Relaxed structures: amorphous SiO2/HfO2 with an oxide layer of 75% Cs and 25% Mo

Each slab has the added oxide between SiO2 below and HfO2 above. Learned potentials melted, quenched and relaxed it. DFT then relaxed only its middle, for up to 12 steps.

A slab (Cs6Hf24Mo2O105Si24), relaxed in r2SCAN:
161
Lattice="10.5 0 0 0 10.5 0 0 0 31" pbc="T T F"
O 0.8 4.905 5.468
O 2.121 7.28 5.452
O 0.813 2.128 5.813
O 10.127 7.461 5.823
O 3.674 9.359 5.757
O 4.831 1.484 5.861
O 3.021 3.514 5.929
Si 0.868 6.426 6.036
O 6.137 9.443 6.092
Si 1.425 3.586 6.216
O 0.05 10.174 6.226
Si 4.831 10.38 6.335
Si 3.241 7.932 6.424
Si 4.372 2.923 6.617
O 5.405 4.219 6.602
O 4.287 6.705 6.608
O 6.742 6.724 6.845
Si 9.913 8.779 6.776
Si 0.687 0.964 6.963
O 8.355 8.876 7.006
Si 6.857 8.357 7.088
Si 5.452 5.758 7.215
O 2.126 0.716 7.706
O 1.055 6.288 7.654
O 1.073 3.748 7.792
O 2.691 8.242 7.941
O 4.603 10.493 7.928
O 10.264 1.556 8.187
O 4.023 2.496 8.16
O 0.096 8.623 8.239
Si 1.317 7.613 8.544
Si 3.498 0.993 8.558
O 6.269 8.581 8.574
O 5.309 5.519 8.822
Si 0.381 2.865 8.946
O 9.541 3.484 9.623
O 3.376 0.762 10.127
O 1.442 2.707 10.142
O 1.46 7.598 10.161
Si 6.309 8.257 10.171
Si 4.768 5.84 10.266
O 3.242 5.412 10.611
O 4.921 7.448 10.574
O 7.362 7.071 10.651
O 6.496 9.734 10.854
O 7.955 1.736 10.969
Si 8.879 3.105 11.057
O 5.626 4.753 11.111
O 8.3 4.556 11.529
Si 7.548 0.254 11.647
Si 3.149 0.434 11.701
Si 1.206 2.701 11.75
Si 1.744 8.126 11.69
O 2.84 9.338 11.782
O 8.807 9.774 11.847
Si 7.862 6.098 11.901
O 10.116 2.709 12.075
Si 2.802 5.34 12.177
O 1.896 1.34 12.272
O 1.834 4.058 12.412
O 4.421 0.947 12.527
O 2.177 6.781 12.538
O 9.047 7.001 12.495
O 0.472 8.686 12.46
Si 5.608 4.634 12.721
Si 9.394 8.602 12.866
O 6.901 0.689 13.062
O 6.724 5.789 13.09
O 5.862 3.14 13.227
O 4.101 5.127 13.16
Si 5.57 1.519 13.57
O 9.016 8.861 14.355
O 5.277 1.306 15.082
Cs 5.914 8.712 15.24
Cs 9.758 0.862 15.433
Cs 0.423 6.889 15.598
O 2.542 9.192 15.627
Cs 3.274 3.452 15.851
O 1.751 0.865 17.03
Mo 2.343 9.591 17.306
O 0.952 3.532 17.41
O 8.296 7.159 17.429
O 8.12 9.934 17.547
O 2.597 6.064 17.823
O 0.946 8.715 17.771
Cs 8.193 4.17 17.919
O 3.908 8.681 17.883
Cs 5.45 1.075 18.082
Mo 8.131 8.498 18.513
Hf 1.232 1.793 18.846
Hf 1.363 4.844 18.854
O 5.43 5.678 19.025
Hf 3.869 6.982 19.066
O 2.753 0.304 19.197
O 6.484 8.399 19.219
O 2.678 3.254 19.37
O 10.253 0.548 19.452
O 10.191 5.874 19.475
O 10.433 3.278 19.634
O 9.3 8.482 19.971
O 6.52 3.312 20.418
O 2.735 5.633 20.395
O 2.821 8.39 20.389
O 6.41 0.146 20.599
Hf 6.048 5.336 20.853
Hf 2.876 10.483 21.141
O 1.548 1.718 21.169
Hf 9.52 6.475 21.169
O 7.451 6.813 21.164
O 4.861 7.038 21.192
Hf 9.752 10.259 21.161
Hf 2.936 3.324 21.373
Hf 6.3 8.699 21.372
O 4.241 1.688 21.461
Hf 9.974 3.048 21.497
O 8.649 1.513 21.606
Hf 6.35 1.793 21.605
O 8.691 4.59 21.769
Hf 2.668 7.074 21.826
O 0.761 6.957 21.925
O 1.151 4.174 22.039
O 4.592 4.428 22.023
O 1.073 9.807 21.974
O 8.112 9.397 22.073
O 4.548 9.571 22.07
O 2.872 3.011 23.627
O 6.369 3.013 23.629
O 9.871 3.008 23.631
O 2.871 8.26 23.643
O 6.37 8.261 23.643
O 9.87 8.257 23.642
O 2.872 0.286 23.831
O 6.374 0.286 23.833
O 9.872 0.28 23.835
O 2.871 5.538 23.828
O 6.376 5.538 23.833
O 9.873 5.536 23.829
Hf 1.122 4.423 24.113
Hf 4.622 4.426 24.113
Hf 8.124 4.423 24.116
Hf 1.123 9.671 24.127
Hf 4.622 9.673 24.127
Hf 8.121 9.671 24.128
Hf 2.873 1.762 25.212
Hf 6.373 1.761 25.214
Hf 9.873 1.757 25.215
Hf 2.873 7.005 25.222
Hf 6.374 7.007 25.224
Hf 9.874 7.004 25.222
O 1.123 0.613 25.645
O 4.623 0.615 25.643
O 8.123 0.612 25.648
O 1.125 3.052 25.584
O 4.619 3.054 25.584
O 8.118 3.05 25.586
O 1.122 5.858 25.644
O 4.622 5.859 25.642
O 8.128 5.857 25.647
O 1.123 8.299 25.598
O 4.621 8.299 25.598
O 8.118 8.298 25.6

A slab (Cs6Hf24Mo2O105Si24), relaxed in r2SCAN:
161
Lattice="10.5 0 0 0 10.5 0 0 0 31" pbc="T T F"
O 8.537 1.519 5.46
O 7.627 9.33 5.497
O 7.318 6.586 5.562
O 8.149 4.062 5.735
O 9.685 7.836 5.692
O 0.241 3.421 5.803
O 1.026 5.926 5.967
Si 9.214 2.897 6.12
O 5.529 4.662 6.107
Si 8.112 7.9 6.127
Si 7.677 0.293 6.191
Si 7.079 5.138 6.297
O 2.837 4.144 6.354
Si 0.442 7.311 6.545
O 6.146 0.677 6.625
Si 1.261 4.443 6.604
O 1.574 8.473 6.811
Si 4.309 4.074 7.033
O 4.557 2.524 7.345
O 8.451 0.153 7.609
O 9.367 2.627 7.717
O 7.882 7.853 7.748
Si 5.653 1.527 7.944
O 7.405 5.312 7.889
O 10.353 6.924 7.996
O 3.285 7.091 8.109
O 0.984 4.418 8.224
Si 2.449 8.462 8.195
Si 8.473 1.536 8.477
O 7.002 2.208 8.547
O 4.376 4.827 8.467
O 3.362 9.729 8.543
Si 7.291 6.694 8.737
O 5.745 7.101 8.885
Si 4.351 6.326 9.043
O 5.067 0.848 9.278
O 1.44 8.464 9.443
Si 0.078 7.62 9.5
O 9.208 1.017 9.814
Si 0.675 4.689 9.805
Si 4.357 10.014 9.807
O 7.819 6.398 10.22
O 9.558 8.74 10.164
O 0.381 6.245 10.293
O 5.584 9.054 10.359
O 9.865 3.954 10.471
O 3.788 6.433 10.525
O 1.975 4.157 10.633
Si 9.208 10.235 10.817
O 3.434 10.096 11.122
O 7.666 10.226 11.342
Si 6.509 9.196 11.713
Si 7.306 6.276 11.775
O 10.118 0.143 12.079
Si 9.629 4.092 12.095
O 5.747 5.838 12.083
Si 4.156 6.364 12.092
Si 2.087 4.125 12.269
O 7.257 7.841 12.259
O 8.39 5.198 12.39
Si 3.852 9.51 12.595
O 2.565 2.632 12.722
O 9.255 2.646 12.698
O 3.212 5.217 12.733
O 3.819 7.866 12.657
O 0.567 4.526 12.767
O 5.467 9.821 12.811
Cs 6.162 2.375 13.193
Si 9.747 1.169 13.363
O 2.935 10.438 13.539
Si 2.334 1.46 13.871
O 0.734 1.351 14.06
O 8.629 0.654 14.312
Cs 9.53 8.068 14.917
O 3.16 1.853 15.179
O 5.139 3.798 15.451
O 3.339 7.356 15.479
O 2.244 4.356 15.806
Mo 3.628 3.438 16.259
O 6.022 7.541 16.368
O 8.494 6.026 16.643
Cs 7.968 3.405 16.714
Mo 4.339 7.2 16.858
Cs 6.424 0.141 16.985
Cs 1.48 10.311 17.177
O 4.11 5.485 17.5
O 8.646 8.832 17.659
O 3.721 2.547 17.786
Hf 7.639 7.178 17.865
O 3.883 8.585 17.884
Cs 0.522 5.491 18.002
O 5.917 6.938 19.211
O 0.627 7.988 19.335
O 0.422 3.092 19.43
O 8.165 3.386 19.442
O 8.114 0.313 19.485
O 5.506 3.652 19.547
O 0.139 0.247 19.587
O 2.91 0.246 19.567
O 5.36 0.244 19.616
O 8.521 7.098 19.631
Hf 9.376 9.046 19.736
Hf 4.458 5.417 19.76
Hf 9.342 1.906 20.027
Hf 4.103 2.033 19.993
O 3.014 4.065 20.031
Hf 4.042 9.058 20.032
O 3.2 7.019 20.063
Hf 1.484 0.247 21.124
Hf 6.793 0.191 21.098
Hf 1.358 3.61 21.079
Hf 6.955 3.661 21.065
Hf 7.025 7.051 21.144
Hf 1.407 7.403 21.064
O 7.921 8.953 21.23
O 2.651 1.953 21.375
O 0.691 5.514 21.393
O 2.651 9.073 21.445
O 7.947 1.897 21.531
O 5.39 1.965 21.547
O 7.903 5.355 21.478
O 5.345 5.552 21.52
O 5.405 8.902 21.494
O 0.088 8.996 21.595
O 0.121 1.923 21.657
O 6.551 0.221 23.23
O 6.553 3.711 23.232
O 6.551 7.215 23.234
O 1.306 0.213 23.254
O 1.306 3.706 23.253
O 1.304 7.21 23.255
O 4.022 0.214 23.434
O 9.278 0.21 23.438
O 4.024 3.713 23.436
O 9.278 3.708 23.44
O 4.022 7.215 23.432
O 9.279 7.211 23.442
Hf 5.141 1.964 23.715
Hf 10.396 1.959 23.735
Hf 5.14 5.464 23.715
Hf 10.393 5.459 23.737
Hf 5.139 8.966 23.713
Hf 10.394 8.962 23.737
Hf 2.56 0.212 24.835
Hf 7.802 0.213 24.819
Hf 2.56 3.71 24.834
Hf 7.801 3.709 24.821
Hf 2.561 7.212 24.835
Hf 7.802 7.212 24.821
O 1.265 1.963 25.212
O 6.509 1.968 25.191
O 1.264 5.461 25.211
O 3.708 5.463 25.25
O 6.508 5.466 25.189
O 1.265 8.963 25.212
O 6.509 8.971 25.184
O 3.71 1.961 25.252
O 8.951 1.958 25.253
O 8.948 5.459 25.252
O 3.709 8.962 25.251
O 8.949 8.962 25.255

A slab (Cs6Hf24Mo2O105Si24), relaxed in r2SCAN:
161
Lattice="10.5 0 0 0 10.5 0 0 0 31" pbc="T T F"
O 0.289 7.352 5.492
O 8.168 8.371 5.49
O 5.524 9.154 5.622
O 7.539 0.433 5.65
O 8.546 5.795 5.699
O 2.95 8.216 5.697
O 7.878 3.098 6.026
Si 9.219 7.242 6.025
Si 7.068 9.426 6.092
O 3.415 0.221 6.352
O 9.895 1.526 6.419
O 10.325 4.081 6.397
Si 1.636 7.568 6.418
Si 4.06 9.236 6.351
Si 8.265 1.59 6.527
O 1.94 2.366 6.545
Si 8.732 4.411 6.518
Si 0.412 2.685 6.962
O 2.099 6.208 7.191
Si 2.875 1.327 7.396
O 9.375 7.399 7.642
O 1.203 8.597 7.608
O 7.112 9.356 7.724
O 4.313 8.902 7.902
O 4.19 2.051 8.042
O 7.849 1.303 8.106
O 8.316 4.594 8.062
Si 10.303 8.498 8.405
O 9.588 9.929 8.356
O 1.874 0.763 8.586
O 0.317 2.795 8.591
O 5.764 4.244 8.591
O 3.12 4.274 8.616
Si 2.657 5.803 8.665
Si 8.041 10.284 8.691
Si 4.426 3.384 8.944
O 3.954 6.67 9.121
Si 7.235 4.476 9.267
Si 4.277 8.231 9.363
Si 1.002 1.718 9.596
O 1.454 5.968 9.767
O 7.444 5.938 9.961
O 0.032 8.195 9.975
O 5.653 8.366 10.163
O 7.684 9.977 10.219
O 3.076 8.837 10.278
O 10.323 0.946 10.423
O 7.456 3.391 10.444
O 4.474 3.063 10.499
O 1.971 2.333 10.756
Si 0.607 6.899 10.78
Si 6.81 8.951 11.139
Si 3.46 2.229 11.419
O 9.807 6.149 11.373
Si 8.146 6.226 11.388
O 4.027 0.711 11.475
Si 10.357 10.48 11.698
O 7.67 7.727 11.764
Si 2.46 8.876 11.773
O 1.408 10.107 11.917
O 1.596 7.484 11.95
Si 7.596 3.4 12.115
O 6.112 9.758 12.338
O 7.685 5.08 12.426
O 8.86 2.66 12.638
O 9.304 9.939 12.642
Si 4.682 10.375 12.729
O 6.165 2.953 12.806
O 3.51 2.866 12.901
O 3.607 9.121 12.902
Cs 0.539 3.988 13.602
Si 4.917 2.589 13.807
O 4.835 0.91 13.951
O 4.895 3.303 15.191
Cs 6.689 5.777 15.206
O 6.372 9.23 15.72
Cs 9.494 10.109 15.676
O 9.806 5.482 15.902
O 9.9 2.785 16.43
Cs 2.589 1.833 17.026
Cs 6.701 2.027 17.094
Mo 9.818 4.341 17.215
Cs 2.427 7.365 17.151
O 5.653 7.24 17.418
Mo 6.119 8.911 17.403
O 8.144 4.531 17.924
O 0.953 9.783 17.876
O 4.714 9.945 17.904
O 0.951 4.64 17.966
O 7.798 9.514 18.009
O 9.793 3.325 19.681
O 6.146 3.428 19.747
O 2.857 8.695 19.746
Hf 1.161 9.98 19.726
O 6.24 0.726 19.84
O 2.808 0.752 19.76
O 2.811 3.446 19.777
O 2.791 5.938 19.836
O 9.726 5.879 19.811
O 6.132 8.682 19.766
O 9.685 0.404 19.871
O 6.208 5.886 19.893
Hf 7.854 9.986 20.04
Hf 1.03 4.582 20.091
Hf 7.949 4.593 20.059
Hf 4.468 9.893 20.125
Hf 4.488 4.621 20.27
O 0.742 8.346 20.968
O 8.164 8.363 21.184
Hf 9.776 1.942 21.276
Hf 2.726 2.037 21.343
Hf 2.71 7.33 21.269
Hf 6.23 7.286 21.298
Hf 6.233 2.072 21.352
Hf 9.745 7.098 21.379
O 8.013 3.143 21.48
O 0.982 3.172 21.548
O 4.481 8.42 21.604
O 1.03 0.673 21.742
O 4.488 3.209 21.687
O 7.943 0.648 21.794
O 4.479 0.666 21.776
O 1.015 5.895 21.781
O 4.475 5.93 21.811
O 7.968 5.867 21.785
O 2.739 1.808 23.457
O 6.235 1.805 23.456
O 9.738 1.803 23.456
O 2.731 7.057 23.451
O 6.238 7.054 23.453
O 9.74 7.054 23.453
O 2.736 4.53 23.647
O 6.238 4.529 23.647
O 9.738 4.525 23.643
O 2.738 9.782 23.648
O 6.237 9.778 23.645
O 9.738 9.778 23.644
Hf 0.988 0.398 23.939
Hf 4.488 0.399 23.939
Hf 7.988 0.396 23.938
Hf 0.986 5.648 23.935
Hf 4.487 5.646 23.935
Hf 7.989 5.645 23.936
Hf 2.737 3.063 25.04
Hf 6.237 3.061 25.038
Hf 9.738 3.061 25.038
Hf 2.736 8.311 25.036
Hf 6.237 8.311 25.035
Hf 9.738 8.31 25.036
O 0.988 1.77 25.411
O 4.488 1.771 25.412
O 7.987 1.769 25.407
O 0.987 7.019 25.409
O 4.483 7.021 25.403
O 7.989 7.019 25.405
O 0.985 4.212 25.465
O 4.487 4.213 25.465
O 7.989 4.212 25.466
O 0.986 9.461 25.465
O 4.488 9.461 25.465
O 7.986 9.46 25.464

A slab (Cs6Hf24Mo2O105Si24), relaxed in r2SCAN:
161
Lattice="10.5 0 0 0 10.5 0 0 0 31" pbc="T T F"
O 8.62 4.161 5.417
O 5.714 4.137 5.609
O 0.747 5.16 5.575
O 2.702 7.331 5.702
O 5.277 7.773 5.888
O 3.892 2.138 6.037
O 7.341 6.293 6.026
Si 7.195 4.681 6.087
Si 10.064 4.243 6.236
O 3.81 9.864 6.214
O 3.202 4.806 6.325
Si 2.022 5.938 6.291
Si 4.367 3.67 6.459
Si 3.845 8.242 6.456
O 0.061 2.708 6.585
Si 6.628 7.547 6.742
O 7.486 8.92 6.674
O 9.301 0.423 6.855
Si 3.911 0.792 6.995
Si 8.727 9.537 7.506
O 7.202 4.192 7.625
O 9.757 8.275 7.588
Si 9.943 1.676 7.71
O 9.688 4.899 7.688
O 1.394 6.51 7.674
O 2.667 0.768 8.005
O 5.21 1.019 7.991
O 4.679 3.568 8.049
O 3.847 7.892 8.06
O 6.277 7.185 8.309
Si 0.535 7.675 8.395
Si 8.517 4.153 8.545
O 1.433 8.998 8.638
O 8.979 2.593 8.661
O 0.371 0.977 8.841
Si 1.675 0.043 9.042
Si 5.148 2.332 8.977
O 8.257 10.079 8.956
Si 4.896 7.31 9.167
O 6.497 2.739 9.791
O 4.266 5.956 9.846
O 0.098 7.027 9.816
O 8.297 5.005 9.857
O 4.081 2.01 10.141
O 4.956 8.343 10.378
O 2.258 0.055 10.508
Si 8.236 10.321 10.595
O 6.758 9.912 11.138
O 8.209 1.368 11.167
Si 7.053 2.489 11.302
Si 3.625 5.618 11.314
Si 0.514 6.563 11.294
O 9.563 9.688 11.286
Si 8.275 5.194 11.444
O 2.01 5.908 11.367
Si 4.159 2.512 11.669
O 3.764 4.052 11.686
Si 5.468 9.117 11.684
O 7.162 6.272 11.834
O 9.838 5.535 11.871
Si 2.692 0.127 12.034
O 7.836 3.725 12.023
O 5.694 2.223 12.196
O 4.141 9.91 12.24
O 0.541 7.796 12.322
O 3.039 1.673 12.498
O 4.486 6.338 12.46
Si 10.419 9.282 12.678
O 1.375 10.165 12.84
Si 6.035 6.629 13.028
O 5.979 8.274 12.952
O 9.625 9.383 14.001
Cs 10.039 2.169 14.272
O 6.399 5.985 14.37
Cs 0.085 6.409 14.98
Cs 4.863 9.924 15.469
Cs 4.755 4.718 16.3
O 3.608 7.474 16.709
O 7.217 10.185 16.916
O 9.702 4.061 16.99
O 1.023 8.403 16.958
O 2.218 2.863 17.311
Cs 0.223 0.577 17.463
Cs 8.481 7.678 17.601
Mo 2.254 7.488 17.796
O 1.681 5.774 17.889
O 7.705 2.017 18.014
O 5.205 1.229 18.086
Hf 0.811 3.961 18.261
O 6.793 5.287 18.351
Mo 6.96 0.388 18.481
Hf 8.263 3.909 18.474
Hf 3.575 2.224 18.811
O 6.372 9.01 18.989
O 2.589 0.557 19.32
O 2.679 8.296 19.331
O 9.88 2.905 19.36
O 4.182 4.352 19.366
O 9.571 5.412 19.357
O 8.705 10.425 19.352
O 1.922 3.194 19.796
O 6.846 3.492 20.148
Hf 5.799 5.328 20.15
O 10.021 8.068 20.438
O 6.276 0.454 20.451
O 7.36 6.821 20.744
O 4.858 7.172 20.771
Hf 6.243 8.775 20.923
O 4.017 2.057 20.956
O 2.35 6.079 21.004
Hf 9.221 6.315 21.032
Hf 9.7 9.924 21.014
Hf 2.934 4.208 21.196
Hf 2.575 0.601 21.26
O 0.6 1.124 21.314
Hf 3.011 7.849 21.343
Hf 9.93 2.845 21.396
Hf 6.431 2.133 21.471
O 8.334 1.636 21.671
O 8.623 4.46 21.85
O 1.507 9.348 21.761
O 4.356 9.549 21.766
O 4.872 4.414 21.882
O 8.034 9.365 21.884
O 1.01 4.08 21.957
O 2.914 2.866 23.496
O 6.423 2.861 23.498
O 9.916 2.861 23.499
O 2.918 8.115 23.504
O 6.427 8.11 23.507
O 9.919 8.11 23.506
O 2.916 0.14 23.696
O 6.419 0.137 23.7
O 9.915 0.138 23.701
O 2.919 5.393 23.691
O 6.42 5.39 23.696
O 9.917 5.389 23.699
Hf 1.168 4.278 23.98
Hf 4.668 4.279 23.979
Hf 8.169 4.276 23.984
Hf 1.165 9.527 23.989
Hf 4.667 9.528 23.988
Hf 8.168 9.525 23.992
Hf 2.916 1.616 25.08
Hf 6.417 1.613 25.084
Hf 9.916 1.616 25.086
Hf 2.92 6.863 25.086
Hf 6.421 6.86 25.09
Hf 9.919 6.861 25.091
O 1.167 0.47 25.511
O 4.665 0.47 25.509
O 8.165 0.468 25.514
O 1.165 2.911 25.455
O 4.665 2.91 25.45
O 8.166 2.909 25.46
O 1.172 5.716 25.508
O 4.669 5.716 25.507
O 8.168 5.715 25.512
O 1.167 8.159 25.462
O 4.67 8.158 25.46
O 8.172 8.157 25.469

A slab (Cs6Hf24Mo2O105Si24), relaxed in r2SCAN:
161
Lattice="10.5 0 0 0 10.5 0 0 0 30" pbc="T T F"
O 6.755 5.609 5.012
O 3.919 6.022 5.002
O 9.316 6.219 5.019
O 10.026 8.776 5.018
O 8.464 3.611 5.186
O 1.366 6.71 5.184
O 8.96 0.891 5.401
Si 8.218 5.173 5.585
Si 10.4 7.28 5.586
O 2.693 2.35 5.699
Si 5.292 5.45 5.685
O 5.055 3.831 5.753
O 0.951 0.298 5.866
Si 9.948 10.167 5.868
Si 2.692 6.386 6.036
Si 8.991 2.382 6.105
O 4.995 1.237 6.393
Si 4.161 2.634 6.37
O 0.071 2.704 6.378
Si 1.38 1.749 6.464
O 3.12 7.67 6.93
O 5.299 9.043 7.004
O 2.547 5.173 7.129
O 5.401 6.365 7.052
O 8.339 5.241 7.204
O 10.437 7.407 7.217
O 9.418 9.768 7.367
Si 5.199 0.071 7.519
O 8.08 2.36 7.459
Si 4.609 7.704 7.587
O 3.86 3.095 7.893
O 1.715 1.569 8.027
O 6.625 0.3 8.227
Si 9.597 8.398 8.216
O 3.906 0.121 8.498
Si 3.162 4.442 8.457
O 8.208 7.57 8.486
Si 8.342 5.941 8.645
Si 7.518 1.552 8.736
Si 2.671 0.878 9.131
O 4.923 7.581 9.167
O 6.888 5.54 9.256
O 4.242 5.162 9.418
O 8.842 1.086 9.539
O 1.875 4.115 9.503
O 10.406 8.761 9.548
O 9.529 5.614 9.672
O 6.611 2.438 9.778
Si 5.486 6.166 9.786
O 3.32 1.959 10.121
O 2.011 10.277 10.097
O 0.105 2.442 11.009
Si 1.242 3.691 10.973
Si 9.345 1.354 11.05
Si 10.436 8.914 11.159
Si 9.665 5.912 11.291
Si 6.526 2.52 11.414
O 5.769 6.352 11.363
Si 2.67 9.768 11.544
O 0.497 5.01 11.625
O 9.757 7.509 11.626
O 9.735 10.347 11.61
Si 3.475 1.984 11.719
O 3.968 8.949 11.732
O 7.979 1.835 11.875
O 5.101 1.857 11.976
O 2.506 3.309 12.007
O 6.351 3.961 12.05
O 8.335 5.476 12.044
O 1.33 8.897 11.991
O 2.747 0.708 12.416
Si 6.734 5.501 12.434
Cs 3.193 6.359 13.129
Cs 6.196 9.182 13.452
O 6.395 6.033 13.856
O 0.144 6.952 14.75
Cs 0.62 9.802 14.832
O 0.236 4.342 15.527
O 8.776 0.671 15.996
Mo 0.665 5.929 16.055
O 2.488 5.812 16.2
O 6.349 10.007 16.433
Cs 7.161 6.128 16.643
O 1.389 7.971 17.09
O 9.001 8.745 17.11
Mo 7.881 10.264 17.205
Cs 4.861 2.376 17.531
Cs 0.21 2.242 17.589
O 10.238 6.018 17.693
O 4.306 8.352 17.652
Hf 3.056 6.892 17.954
O 4.348 5.314 18.172
Hf 10.457 8.316 18.432
O 7.76 1.063 18.49
O 7.23 9.164 19.078
O 0.169 10.129 19.18
O 1.421 4.127 19.377
Hf 5.174 8.728 19.406
O 1.5 7.146 19.472
O 5.315 0.294 19.583
O 6.373 6.967 19.573
O 6.279 3.698 19.697
Hf 0.027 5.494 19.801
O 3.932 7.151 19.922
O 9.356 7.232 19.873
Hf 5.16 5.353 20.007
O 9.046 4.324 20.134
Hf 7.32 0.285 20.434
O 3.421 2.23 20.484
O 3.511 9.352 20.833
O 8.765 1.636 20.901
Hf 7.697 7.617 20.938
Hf 10.36 0.229 21.103
Hf 7.589 3.522 21.112
Hf 2.219 3.652 21.114
Hf 4.279 0.673 21.203
O 3.607 5.072 21.226
Hf 2.44 7.531 21.236
O 8.718 9.481 21.194
O 6.225 9.029 21.49
O 6.187 1.736 21.595
O 0.994 1.916 21.599
O 6.797 5.491 21.593
O 1.038 5.597 21.581
O 1.034 8.976 21.625
O 4.755 0.234 23.226
O 10.005 0.239 23.223
O 4.759 3.734 23.226
O 10.008 3.74 23.225
O 4.761 7.239 23.229
O 10.012 7.232 23.227
O 2.03 0.233 23.419
O 7.279 0.235 23.423
O 2.034 3.734 23.421
O 7.284 3.735 23.42
O 2.039 7.233 23.42
O 7.286 7.232 23.422
Hf 0.916 1.984 23.707
Hf 6.165 1.985 23.71
Hf 0.918 5.485 23.71
Hf 6.169 5.484 23.71
Hf 0.918 8.982 23.706
Hf 6.167 8.983 23.711
Hf 3.501 0.232 24.808
Hf 8.75 0.234 24.808
Hf 3.501 3.732 24.81
Hf 8.753 3.735 24.809
Hf 3.505 7.233 24.811
Hf 8.755 7.233 24.81
O 2.352 1.982 25.236
O 4.793 1.984 25.178
O 7.603 1.986 25.237
O 10.043 1.987 25.176
O 2.355 5.484 25.24
O 4.796 5.481 25.179
O 7.606 5.484 25.239
O 10.047 5.484 25.182
O 2.354 8.982 25.235
O 4.796 8.985 25.184
O 7.605 8.983 25.236
O 10.045 8.986 25.174

A slab (Cs6Hf24Mo2O105Si24), relaxed in r2SCAN:
161
Lattice="10.5 0 0 0 10.5 0 0 0 31" pbc="T T F"
O 10.09 9.16 5.445
O 9.346 1.275 5.529
O 10.116 6.56 5.514
O 9.196 4.045 5.66
O 2.081 8.043 5.754
Si 0.441 7.893 6.026
O 7.469 5.895 6.195
Si 9.2 10.285 6.221
Si 9.087 5.543 6.306
O 4.703 9.292 6.344
O 7.614 9.796 6.317
Si 9.341 2.633 6.449
O 5.853 1.203 6.511
O 4.55 5.86 6.501
Si 3.198 8.731 6.826
Si 6.062 10.117 6.856
O 5.995 3.833 6.972
Si 6.083 5.442 6.968
O 8.076 2.392 7.429
O 0.166 2.857 7.352
O 2.293 9.936 7.42
Si 6.465 2.39 7.454
O 10.027 10.475 7.626
Si 3.392 6.002 7.702
O 0.282 7.858 7.667
O 1.754 5.787 7.769
O 9.614 5.577 7.882
O 3.493 7.612 7.979
Si 1.002 10.329 8.32
O 6.267 6.156 8.411
Si 0.398 6.431 8.478
O 6.15 9.936 8.473
O 3.85 4.76 8.672
O 1.461 1.271 8.901
Si 0.568 2.601 8.894
O 6.029 2.026 8.972
O 1.446 3.805 9.502
Si 6.342 0.571 9.64
O 1.181 9.415 9.63
O 3.571 2.366 9.839
O 9.751 2.379 9.839
Si 3.045 3.894 9.798
O 0.054 6.835 9.961
Si 6.219 5.89 10.104
O 7.82 0.583 10.365
O 6.049 4.302 10.622
O 5.145 0.354 10.724
O 7.645 6.388 10.779
O 4.896 6.62 10.767
Si 9.174 1.338 10.936
O 2.293 6.654 10.858
Si 3.929 1.389 11.068
Si 1.294 10.058 11.097
O 10.393 0.337 11.338
O 3.297 4.489 11.271
Si 0.85 7.215 11.334
O 2.6 0.492 11.496
Si 3.633 6.064 11.729
O 1.176 8.709 11.983
Si 5.531 3.775 12.101
O 4.554 2.402 12.196
O 8.9 4.526 12.241
Si 8.549 6.115 12.157
O 10.079 6.774 12.305
O 8.87 1.951 12.393
O 4.997 5.104 12.891
O 6.756 3.21 13.005
O 2.943 6.608 13.12
Si 8.373 3.307 13.171
O 7.684 6.561 13.429
O 5.038 7.939 13.865
Cs 6.638 10.223 13.934
Si 3.586 7.444 14.417
Cs 0.585 10.27 14.512
Hf 6.013 6.171 14.58
O 8.886 3.335 14.68
Cs 3.757 3.371 15.147
O 2.551 8.426 15.097
Cs 0.669 5.794 15.2
O 4.081 6.213 15.402
O 6.507 4.555 15.591
O 9.305 8.372 15.967
O 6.573 7.36 16.194
O 7.616 1.584 16.429
Hf 8.003 3.653 16.598
O 8.739 5.721 16.748
O 4.81 1.293 16.906
Mo 8.204 7.403 16.936
O 6.664 9.764 17.211
Mo 6.513 0.887 17.705
Cs 4.093 8.168 17.783
O 9.64 3.544 17.866
O 2.938 3.456 18.011
Cs 10.017 10.213 18.135
O 6.678 3.265 18.177
Hf 3.48 1.632 18.45
O 8.283 7.885 18.608
O 1.919 0.655 19.122
O 5.062 0.573 19.243
O 7.656 0.829 19.175
O 1.247 5.611 19.48
O 8.25 5.476 19.606
Hf 10.017 4.289 19.653
O 4.804 5.179 19.723
Hf 2.852 4.33 19.837
Hf 6.713 4.119 19.995
O 3.574 2.452 20.371
O 1.081 3.133 20.412
O 8.633 3.12 20.538
O 3.07 7.629 20.734
O 6.435 7.734 20.826
O 10.053 7.897 20.895
Hf 1.439 1.267 21.018
Hf 8.267 6.9 21.041
Hf 8.132 1.305 21.111
O 6.285 2.512 21.111
Hf 4.914 1.03 21.198
Hf 4.805 6.677 21.173
Hf 1.205 6.827 21.162
O 10.072 0.554 21.342
O 10.075 5.412 21.595
O 6.604 0.026 21.675
O 3.066 0.194 21.665
O 2.975 5.249 21.666
O 6.591 5.354 21.674
O 1.3 1.331 23.264
O 4.812 1.326 23.269
O 8.312 1.331 23.266
O 1.295 6.579 23.262
O 4.811 6.576 23.263
O 8.3 6.581 23.265
O 4.804 4.05 23.453
O 1.301 4.055 23.455
O 8.301 4.054 23.457
O 1.306 9.306 23.451
O 4.809 9.303 23.456
O 8.307 9.304 23.462
Hf 3.052 5.169 23.743
Hf 6.553 5.173 23.747
Hf 10.05 5.174 23.745
Hf 3.057 10.422 23.748
Hf 10.057 10.426 23.748
Hf 6.56 10.421 23.751
Hf 1.302 2.589 24.847
Hf 4.805 2.588 24.848
Hf 8.304 2.588 24.848
Hf 1.303 7.839 24.842
Hf 4.806 7.835 24.845
Hf 8.306 7.836 24.849
O 3.054 1.297 25.215
O 6.561 1.298 25.22
O 10.057 1.297 25.222
O 3.053 6.546 25.207
O 6.555 6.546 25.221
O 10.05 6.547 25.217
O 3.053 3.738 25.273
O 6.55 3.739 25.277
O 10.052 3.74 25.275
O 3.054 8.986 25.273
O 6.554 8.988 25.278
O 10.059 8.989 25.275
